Relaxed point defects in Ag3PTe4 (Pmn21)

Each is one defect in a periodic cell, named by the atoms that it adds and removes. Nearby atoms may have rearranged, and its site needn't be the most stable one. Unless it was free, the lattice is the bulk crystal's, which may come from another functional.

Te in place of one Ag atom (Ag17P6Te25, charge -2, atomic moments summing to 0.6 μB), relaxed in r2SCAN+rVV10:
48
Lattice="0 7.5831 -7.2428 8.6513 0 -7.2428 -8.6513 -7.5831 -7.2428" pbc="T T T"
Ag 2.105 2.267 -18.393
P -0.052 -1.294 -18.346
Te -1.999 -2.52 -17.343
Te 0.003 0.984 -17.24
Ag 7.236 6.238 -15.385
Ag 2.107 -2.127 -14.776
Ag -2.603 -2.217 -14.714
P -4.218 1.361 -14.727
P 4.416 1.187 -14.579
Ag 0.217 0.934 -14.469
Te -0.282 -5.642 -13.977
Te -2.1 2.426 -13.968
Te 2.383 2.48 -13.86
Te -4.772 -0.854 -13.784
Te -3.006 -4.834 -13.651
Te -0.204 -1.566 -13.46
Ag -1.934 2.234 -11.244
Ag 2.209 2.252 -11.137
Ag 6.901 2.377 -11.054
Ag -2.031 -5.123 -11.013
P 0.006 -1.36 -10.967
Ag -4.542 -1.001 -10.957
Ag 4.375 6.442 -11.027
Ag 4.319 -1.145 -10.834
Te -1.951 4.917 -10.501
Te 2.048 4.976 -10.368
Te -2.144 -2.436 -10.304
Te 2.045 -2.654 -10.213
Te -6.707 -2.547 -10.194
Te -4.419 -6.089 -9.978
Te 0.084 0.905 -10.019
Te 4.47 1.417 -9.803
Te -4.224 1.518 -9.847
Ag 1.55 6.335 -7.991
Ag -2.18 -2.46 -7.577
Ag 2.809 -2.443 -7.512
P 3.992 1.074 -7.348
Ag -0.164 0.826 -7.186
Te -6.05 -4.806 -6.566
Te 4.992 -1.083 -6.581
Te -2.273 2.578 -6.554
Te 1.924 2.626 -6.561
Te 0.259 -1.821 -6.527
Te -4.268 -1.097 -6.442
Te -0.038 4.805 -6.266
P 0.061 -1.386 -4.075
Ag 1.723 2.299 -3.803
Te -0.063 0.856 -2.185

Te in place of one P atom (Ag18P5Te25, charge +1), relaxed in r2SCAN+rVV10:
48
Lattice="0 7.5831 -7.2428 8.6513 0 -7.2428 -8.6513 -7.5831 -7.2428" pbc="T T T"
Ag 2.372 1.608 -18.823
P -0.012 -1.356 -18.3
Te 0.092 0.965 -17.48
Te -2.018 -2.511 -17.401
Ag 2.345 -2.192 -14.899
P -4.279 1.394 -14.863
Ag 6.278 5.153 -14.796
Ag -2.477 -2.471 -14.665
Ag 0.25 0.877 -14.673
Ag 0.144 -6.596 -14.52
P 4.308 1.352 -14.42
Te -2.125 2.526 -14.311
Te -2.254 -5.131 -13.969
Te -0.035 -1.674 -13.663
Te -4.351 -0.774 -13.703
Te 2.253 2.455 -13.564
Te 4.322 -0.924 -13.515
Ag -1.877 2.782 -11.671
Ag -6.59 -5.175 -11.19
Ag -2.036 -5.15 -11.222
Ag 6.521 2.417 -10.971
Ag 4.31 6.358 -10.961
Te 0.159 -1.443 -10.877
Ag -4.521 -0.607 -10.872
Ag 1.643 2.212 -10.801
Ag 4.214 -1.194 -10.659
Te -6.534 -2.494 -10.332
Te -2.363 -2.483 -10.348
Te 2.042 4.96 -10.321
Te -4.299 -6.201 -10.102
Te 2.604 -3.363 -10.12
Te -0.645 1.064 -9.914
Te 4.158 1.454 -9.903
Te -4.074 2.02 -9.855
Ag 2.293 5.387 -7.652
Ag -2.414 -2.321 -7.612
Ag 2.2 -2.605 -7.478
P 4.267 1.329 -7.393
Ag 0.035 1.275 -7.124
Te -6.293 -4.926 -6.846
Te 2.32 2.745 -6.636
Te 4.241 -0.951 -6.508
Te -0.061 -1.404 -6.414
Te -2.332 2.621 -6.444
Te -0.052 5.99 -6.306
P 0.084 -1.269 -3.896
Te -1.924 -2.413 -3.038
Te 0.019 0.974 -2.87
